Relaxed structures from a DFT study of these cases:
- interstitial O in Ni2Si (Pnma)
- a neutral Ni vacancy in Ni2Si (Pnma); the lowest of the inequivalent Ni sites
- O trapped at a vacancy of Ni in Ni2Si (Pnma); the lowest of the inequivalent Ni sites
- a neutral Si vacancy in Ni2Si (Pnma)
- O trapped at a vacancy of Si in Ni2Si (Pnma)
- O migration by the interstitial mechanism in Ni2Si (Pnma)

They can include metastable forms, forms that only their symmetry keeps from distorting, and reference structures, such as a clean host or a free molecule. Many lattices were held, and may come from another functional. Learned potentials proposed many of the starting structures, and made any amorphous part.

A supercell (64 Ni, 1 O and 32 Si atoms), relaxed in r2SCAN:
97
Lattice="0 7.394 7.0094 0 -7.394 7.0094 9.878 0 -7.0094" pbc="T T T"
Ni 9.041 0.937 -3.94
Ni 5.79 -0.912 -3.073
Si 8.444 -0.921 -2.753
Si 8.478 2.792 -2.717
Ni 7.207 -2.775 -2.062
Ni 7.213 0.939 -2.065
Ni 9.678 -2.796 -1.474
Ni 4.742 0.926 -1.458
Ni 9.683 0.919 -1.482
Ni 9.662 4.65 -1.447
Si 6.004 -0.916 -0.793
Si 5.95 2.783 -0.771
Ni 8.298 -0.93 -0.511
Ni 8.256 -4.627 -0.433
Ni 3.331 -0.92 -0.431
Ni 8.287 2.739 -0.404
Ni 6.603 -2.768 0.408
Ni 1.655 0.916 0.413
Ni 6.529 0.958 0.402
Ni 6.518 4.627 0.51
Si 8.819 -6.467 0.803
Si 3.873 -2.778 0.798
Si 8.872 -2.774 0.762
Si 3.93 0.919 0.797
Si 8.867 0.914 0.768
Si 8.812 4.613 0.791
Ni 5.146 -4.634 1.418
Ni 5.155 -0.953 1.445
Ni 0.193 -0.925 1.419
Ni 5.133 2.778 1.48
Ni 7.646 -0.765 1.78
Ni 2.664 -0.928 2.017
Ni 2.694 2.754 2.047
Ni 7.634 -4.581 2.057
Ni 7.603 2.758 2.063
Ni 7.609 6.473 2.06
Si 6.238 -2.792 2.606
Si 6.393 -6.45 2.712
Si 1.423 -2.785 2.705
Si 1.434 0.919 2.691
Si 6.338 0.905 2.715
Si 6.372 4.618 2.751
Ni 9.287 -2.826 3.016
Ni 4.047 -2.771 3.09
Ni 4.046 0.934 3.084
Ni 9.015 0.897 3.087
Ni 4.087 4.627 3.105
Ni 9.026 4.609 3.071
O 7.409 -1.849 3.503
Ni 0.816 -4.638 3.922
Ni 5.802 -4.593 3.921
Ni 0.852 -0.929 3.903
Ni 0.892 2.764 3.924
Ni 5.775 2.761 3.938
Ni 5.53 -0.871 3.991
Si 3.534 -4.624 4.32
Si 3.352 -0.924 4.293
Si 3.504 2.779 4.317
Si 8.423 2.753 4.295
Si 3.516 6.483 4.303
Si 8.579 -0.904 4.401
Ni 2.266 -6.46 4.936
Ni 7.182 0.884 4.95
Ni 2.233 -2.815 4.95
Ni 2.245 0.943 4.961
Ni 2.275 4.626 4.991
Ni 7.17 -2.933 5.227
Ni 4.687 -2.763 5.579
Ni 9.671 0.937 5.589
Ni 4.707 0.956 5.592
Ni 4.745 4.622 5.589
Si 1.058 -4.626 6.202
Si 1.033 -0.933 6.192
Si 5.944 -0.923 6.245
Si 1.009 2.779 6.211
Si 5.998 2.771 6.205
Si 1.066 6.476 6.21
Ni 3.325 -4.626 6.597
Ni 3.299 -0.918 6.59
Ni 8.213 -0.928 6.599
Ni 3.283 2.781 6.595
Ni 1.639 -2.779 7.428
Ni 1.614 0.93 7.42
Ni 6.561 0.931 7.441
Ni 1.607 4.618 7.439
Si 3.906 -2.763 7.825
Si 3.88 0.93 7.815
Ni 0.232 -4.652 8.425
Ni 0.251 -0.933 8.438
Ni 5.138 -0.901 8.481
Ni 0.196 2.771 8.465
Ni 2.705 -0.882 9.067
Ni 2.672 2.764 9.081
Si 1.587 -2.772 9.724
Si 1.404 0.928 9.698
Ni 4.122 0.942 10.095
Ni 0.891 -0.926 10.927

A supercell (63 Ni, 1 O and 32 Si atoms), relaxed in r2SCAN:
96
Lattice="0 7.394 7.0094 0 -7.394 7.0094 9.878 0 -7.0094" pbc="T T T"
Ni 9.044 0.945 -3.887
Ni 5.813 -0.93 -3.073
Si 8.436 -0.926 -2.721
Si 8.453 2.793 -2.677
Ni 7.201 0.935 -2.06
Ni 7.211 -2.792 -2.044
Ni 9.67 -2.784 -1.461
Ni 4.739 0.915 -1.471
Ni 9.668 0.928 -1.443
Ni 9.654 4.658 -1.406
Si 5.987 -0.938 -0.792
Si 5.967 2.774 -0.805
Ni 8.29 -4.672 -0.398
Ni 3.337 -0.927 -0.404
Ni 8.263 -0.934 -0.429
Ni 8.233 2.786 -0.412
O 0.105 -0.037 0.162
Ni 6.599 -2.793 0.424
Ni 6.556 0.921 0.412
Ni 6.523 4.618 0.428
Ni 1.855 1 0.491
Si 3.878 -2.779 0.817
Si 8.868 -2.793 0.793
Si 4.039 0.922 0.791
Si 8.843 0.93 0.772
Si 8.825 4.665 0.8
Si 8.759 -6.5 0.924
Ni 5.149 -4.623 1.433
Ni 5.175 -0.965 1.45
Ni 5.161 2.793 1.458
Ni 7.619 -0.936 2.048
Ni 7.635 6.479 2.039
Ni 7.621 -4.6 2.089
Ni 2.691 -0.93 2.08
Ni 2.698 2.812 2.085
Ni 7.61 2.761 2.059
Si 6.369 -6.467 2.715
Si 6.355 -2.773 2.704
Si 1.397 -2.742 2.666
Si 1.446 0.94 2.735
Si 6.363 0.914 2.696
Si 6.399 4.622 2.714
Ni 9.02 0.924 3.02
Ni 4.096 -2.78 3.091
Ni 9.033 -2.773 3.088
Ni 4.094 0.924 3.081
Ni 4.128 4.629 3.095
Ni 9.012 4.619 3.072
Ni 0.872 -4.593 3.905
Ni 5.754 -4.628 3.924
Ni 0.818 -0.916 3.885
Ni 5.761 -0.927 3.931
Ni 0.839 2.792 3.942
Ni 5.783 2.773 3.926
Si 3.472 -4.622 4.301
Si 3.497 -0.92 4.31
Si 8.433 -0.923 4.283
Si 3.516 2.77 4.308
Si 8.445 2.761 4.296
Si 3.54 6.466 4.315
Ni 7.173 -2.787 4.933
Ni 2.247 -2.747 4.941
Ni 7.162 0.915 4.935
Ni 2.27 4.607 4.923
Ni 2.252 -6.497 4.962
Ni 2.247 0.922 4.961
Ni 9.638 1.029 5.351
Ni 4.703 -2.786 5.56
Ni 4.704 0.952 5.562
Ni 4.74 4.611 5.585
Si 1.05 -4.633 6.213
Si 1.027 -0.927 6.194
Si 5.844 -0.924 6.226
Si 1.032 2.78 6.211
Si 6.011 2.765 6.204
Si 1.139 6.431 6.171
Ni 8.037 -0.96 6.533
Ni 3.348 -4.607 6.588
Ni 3.301 -0.918 6.603
Ni 3.307 2.77 6.585
Ni 1.619 -2.775 7.423
Ni 1.609 0.927 7.436
Ni 6.546 0.916 7.435
Ni 1.633 4.614 7.417
Si 3.892 -2.762 7.826
Si 3.887 0.929 7.816
Ni 0.199 2.807 8.445
Ni 0.223 -4.657 8.471
Ni 0.209 -0.929 8.452
Ni 5.128 -0.918 8.49
Ni 2.667 -0.925 9.099
Ni 2.672 2.776 9.062
Si 1.409 -2.768 9.704
Si 1.422 0.93 9.722
Ni 4.092 0.927 10.093
Ni 0.823 -0.92 10.948

A supercell (63 Ni, 1 O and 32 Si atoms), relaxed in r2SCAN:
96
Lattice="0 7.394 7.0094 0 -7.394 7.0094 9.878 0 -7.0094" pbc="T T T"
Ni 9.087 0.923 -3.926
Ni 5.843 -0.902 -3.076
Si 8.44 -0.905 -2.693
Si 8.712 2.786 -2.706
Ni 7.235 1.007 -2.107
Ni 7.207 -2.776 -2.023
Ni 4.756 0.927 -1.471
Ni 9.673 -2.775 -1.414
Ni 9.685 0.921 -1.45
Ni 9.639 4.63 -1.426
Si 5.966 -0.93 -0.798
Si 6.016 2.775 -0.836
Ni 8.258 -4.625 -0.41
Ni 3.35 -0.886 -0.401
Ni 8.238 -0.925 -0.418
Ni 8.284 2.771 -0.434
Ni 6.552 -2.779 0.431
Ni 1.587 0.91 0.438
Ni 6.579 0.917 0.394
Ni 6.589 4.622 0.413
Si 8.853 -6.462 0.816
Si 3.865 -2.774 0.784
Si 8.82 -2.777 0.806
Si 3.913 0.937 0.788
Si 8.838 0.926 0.804
Si 8.847 4.611 0.827
Ni 5.132 -4.628 1.41
Ni 5.194 2.77 1.408
Ni 0.192 -0.933 1.485
Ni 5.136 -0.923 1.45
Ni 2.721 2.652 1.843
Ni 7.626 -4.629 2.107
Ni 2.667 -0.933 2.061
Ni 7.599 -0.906 2.055
Ni 7.641 2.732 2.058
Ni 7.63 6.503 2.063
Si 6.344 -6.451 2.694
Si 6.359 -2.776 2.706
Si 6.328 0.92 2.68
Si 6.513 4.622 2.714
Si 1.431 -2.777 2.761
Si 1.455 0.942 2.759
Ni 4.331 4.643 3.019
Ni 4.081 -2.77 3.074
Ni 8.984 -2.742 3.082
Ni 4.055 0.943 3.109
Ni 9.05 0.903 3.096
Ni 9.021 4.622 3.117
O 2.211 3.58 3.625
Ni 5.721 -4.616 3.906
Ni 5.773 -0.924 3.925
Ni 5.795 2.77 3.913
Ni 0.857 -4.643 3.954
Ni 0.844 -0.92 3.951
Si 3.471 -4.633 4.267
Si 3.502 -0.927 4.311
Si 8.432 -0.924 4.331
Si 8.453 2.76 4.313
Si 3.548 6.432 4.291
Si 3.562 2.776 4.366
Ni 7.199 -2.821 4.923
Ni 7.189 0.926 4.938
Ni 2.266 -6.507 4.961
Ni 2.261 -2.77 4.972
Ni 2.262 0.914 4.986
Ni 2.238 4.787 5.233
Ni 4.741 -2.769 5.556
Ni 4.729 0.91 5.593
Ni 9.664 0.921 5.576
Ni 4.718 4.589 5.553
Si 1.033 -4.633 6.24
Si 1.056 -0.934 6.225
Si 5.993 -0.93 6.202
Si 0.972 2.778 6.226
Si 6 2.764 6.199
Si 1.022 6.476 6.256
Ni 3.329 -4.628 6.516
Ni 3.319 -0.94 6.598
Ni 8.247 -0.919 6.611
Ni 3.249 2.768 6.582
Ni 1.602 0.919 7.443
Ni 6.587 0.932 7.43
Ni 1.628 -2.799 7.456
Ni 1.563 4.608 7.52
Si 3.909 -2.787 7.793
Si 3.866 0.915 7.812
Ni 0.196 -0.908 8.443
Ni 5.166 -0.904 8.436
Ni 0.213 -4.612 8.529
Ni 0.199 2.751 8.509
Ni 2.68 -0.998 9.088
Ni 2.665 2.764 9.063
Si 1.282 -2.773 9.674
Si 1.451 0.894 9.73
Ni 4.075 0.9 10.086
Ni 0.833 -0.95 10.95

A supercell (63 Ni, 1 O and 32 Si atoms), relaxed in r2SCAN:
96
Lattice="0 7.394 7.0094 0 -7.394 7.0094 9.878 0 -7.0094" pbc="T T T"
Ni 9.049 0.878 -3.915
Ni 5.813 -0.907 -3.068
Si 8.429 -0.926 -2.68
Si 8.831 2.787 -2.742
Ni 7.196 -2.786 -2.061
Ni 7.245 1.027 -2.092
Ni 4.726 0.934 -1.463
Ni 9.665 -2.76 -1.442
Ni 9.65 0.76 -1.353
Ni 9.585 4.864 -1.402
Si 5.922 -0.932 -0.789
Si 5.997 2.771 -0.834
Ni 8.272 -4.621 -0.397
Ni 8.154 -0.964 -0.408
Ni 3.352 -0.917 -0.419
Ni 8.254 2.768 -0.44
Ni 6.564 -2.784 0.428
Ni 6.509 0.919 0.4
Ni 6.559 4.621 0.395
Ni 1.597 0.961 0.454
Si 8.864 -6.45 0.829
Si 3.9 -2.779 0.79
Si 8.852 -2.78 0.787
Si 3.891 0.937 0.802
Si 8.761 0.925 0.807
Si 8.812 4.617 0.807
Ni 5.159 -4.615 1.419
Ni 0.207 -0.95 1.407
Ni 5.151 2.776 1.432
Ni 5.13 -0.933 1.465
Ni 2.661 -0.896 2.048
Ni 7.579 -0.873 2.035
Ni 7.648 -4.626 2.132
Ni 2.685 2.806 2.088
Ni 7.62 2.774 2.059
Ni 7.618 6.463 2.072
Si 6.371 -6.458 2.713
Si 1.43 -2.758 2.678
Si 6.365 -2.781 2.704
Si 6.348 0.933 2.696
Si 6.38 4.627 2.694
Si 1.43 1 2.769
Ni 8.959 -2.666 3.031
Ni 4.077 -2.777 3.062
Ni 4.088 0.929 3.084
Ni 9.035 0.931 3.085
Ni 4.126 4.626 3.075
Ni 9.041 4.627 3.09
Ni 0.863 -4.617 3.91
Ni 5.689 -4.63 3.904
Ni 0.84 -0.903 3.91
Ni 5.809 -0.935 3.935
Ni 5.795 2.78 3.916
Si 3.456 -4.625 4.291
Si 3.529 -0.939 4.286
Si 8.383 -0.902 4.323
Si 3.543 2.775 4.298
Si 8.469 2.779 4.316
Si 3.534 6.48 4.294
O 0.596 3.192 4.828
Ni 2.248 -6.485 4.949
Ni 7.228 -2.909 4.888
Ni 2.256 -2.759 4.935
Ni 7.193 0.953 4.944
Ni 2.274 4.682 4.851
Ni 2.294 0.872 4.956
Ni 4.737 -2.79 5.541
Ni 4.746 0.936 5.551
Ni 9.658 0.925 5.579
Ni 4.731 4.601 5.555
Si 1.005 -4.622 6.213
Si 1.131 -0.964 6.18
Si 5.946 -0.925 6.214
Si 6.002 2.771 6.197
Si 1.117 6.518 6.193
Si 1.054 2.657 6.353
Ni 3.293 -4.623 6.578
Ni 3.386 -0.949 6.589
Ni 8.181 -0.875 6.621
Ni 3.296 2.769 6.551
Ni 1.62 -2.796 7.418
Ni 1.705 0.854 7.44
Ni 6.573 0.933 7.441
Ni 1.646 4.617 7.388
Si 3.905 -2.788 7.809
Si 3.956 0.92 7.793
Ni 0.19 -0.896 8.392
Ni 5.163 -0.936 8.474
Ni 0.199 2.763 8.451
Ni 0.232 -4.6 8.623
Ni 2.676 2.767 9.042
Ni 2.68 -0.943 9.063
Si 1.366 -2.765 9.673
Si 1.427 0.913 9.706
Ni 4.082 0.922 10.075
Ni 0.8 -0.915 10.909

A supercell (64 Ni, 1 O and 31 Si atoms), relaxed in r2SCAN:
96
Lattice="0 7.394 7.0094 0 -7.394 7.0094 9.878 0 -7.0094" pbc="T T T"
Ni 9.008 0.948 -3.931
Ni 5.728 -0.922 -3.075
Si 8.476 -0.917 -2.716
Si 8.442 2.787 -2.722
Ni 7.204 -2.761 -2.085
Ni 7.196 0.918 -2.074
Ni 9.693 4.546 -1.684
Ni 9.672 0.921 -1.453
Ni 9.673 -2.783 -1.43
Ni 4.725 0.936 -1.437
Si 5.965 -0.913 -0.81
Si 6.005 2.767 -0.823
Ni 3.28 -0.925 -0.45
Ni 8.229 -4.615 -0.429
Ni 8.245 -0.919 -0.436
Ni 8.273 2.777 -0.426
O 9.861 5.485 0.031
Ni 6.551 -2.759 0.403
Ni 1.574 0.903 0.411
Ni 6.593 0.924 0.411
Ni 6.544 4.616 0.405
Si 8.878 -6.472 0.747
Si 3.932 -2.755 0.781
Si 8.824 -2.765 0.773
Si 3.825 0.907 0.788
Si 8.857 0.922 0.789
Si 8.734 4.567 0.905
Ni 5.156 -4.615 1.43
Ni 5.156 -0.897 1.43
Ni 5.145 2.74 1.419
Ni 0.245 -0.792 1.637
Ni 7.605 -4.623 2.037
Ni 2.716 -0.935 2.055
Ni 7.619 -0.914 2.068
Ni 7.622 2.75 2.082
Ni 2.675 2.79 2.063
Ni 7.628 6.442 2.062
Si 6.368 -6.483 2.692
Si 1.455 -2.773 2.705
Si 6.364 -2.771 2.686
Si 1.444 0.916 2.699
Si 6.346 0.919 2.688
Si 6.351 4.624 2.697
Ni 9.024 -2.773 3.019
Ni 4.102 -2.783 3.081
Ni 4.087 0.929 3.075
Ni 9.072 0.923 3.061
Ni 4.098 4.631 3.071
Ni 9.068 4.615 3.11
Ni 0.862 -4.62 3.933
Ni 5.776 -4.631 3.911
Ni 5.749 -0.926 3.915
Ni 0.851 2.742 3.903
Ni 5.782 2.781 3.913
Ni 0.883 -0.925 3.978
Si 3.509 -4.634 4.303
Si 3.494 -0.928 4.304
Si 8.537 -0.914 4.289
Si 3.522 2.769 4.295
Si 8.472 2.754 4.316
Si 3.412 6.467 4.313
Ni 7.182 -2.751 4.913
Ni 7.188 0.916 4.907
Ni 2.28 4.559 4.942
Ni 2.256 -6.435 4.992
Ni 2.267 -2.785 4.962
Ni 2.27 0.931 4.96
Ni 9.661 0.933 5.522
Ni 4.73 4.626 5.54
Ni 4.721 -2.797 5.559
Ni 4.724 0.936 5.556
Si 1.028 -4.645 6.222
Si 1.045 -0.928 6.237
Si 5.925 -0.92 6.197
Si 1.039 2.774 6.216
Si 5.973 2.777 6.195
Ni 8.13 -0.88 6.53
Ni 3.296 -4.624 6.589
Ni 3.329 -0.926 6.586
Ni 3.326 2.77 6.582
Ni 1.627 -2.782 7.444
Ni 1.628 0.924 7.439
Ni 6.569 0.935 7.422
Ni 1.733 4.613 7.422
Si 3.906 -2.782 7.805
Si 3.903 0.926 7.812
Ni 0.198 -4.61 8.456
Ni 0.215 -0.929 8.46
Ni 5.159 -0.919 8.453
Ni 0.224 2.77 8.47
Ni 2.688 -0.934 9.044
Ni 2.694 2.759 9.072
Si 1.423 -2.76 9.742
Si 1.466 0.915 9.737
Ni 4.093 0.906 10.097
Ni 0.928 -0.907 10.977
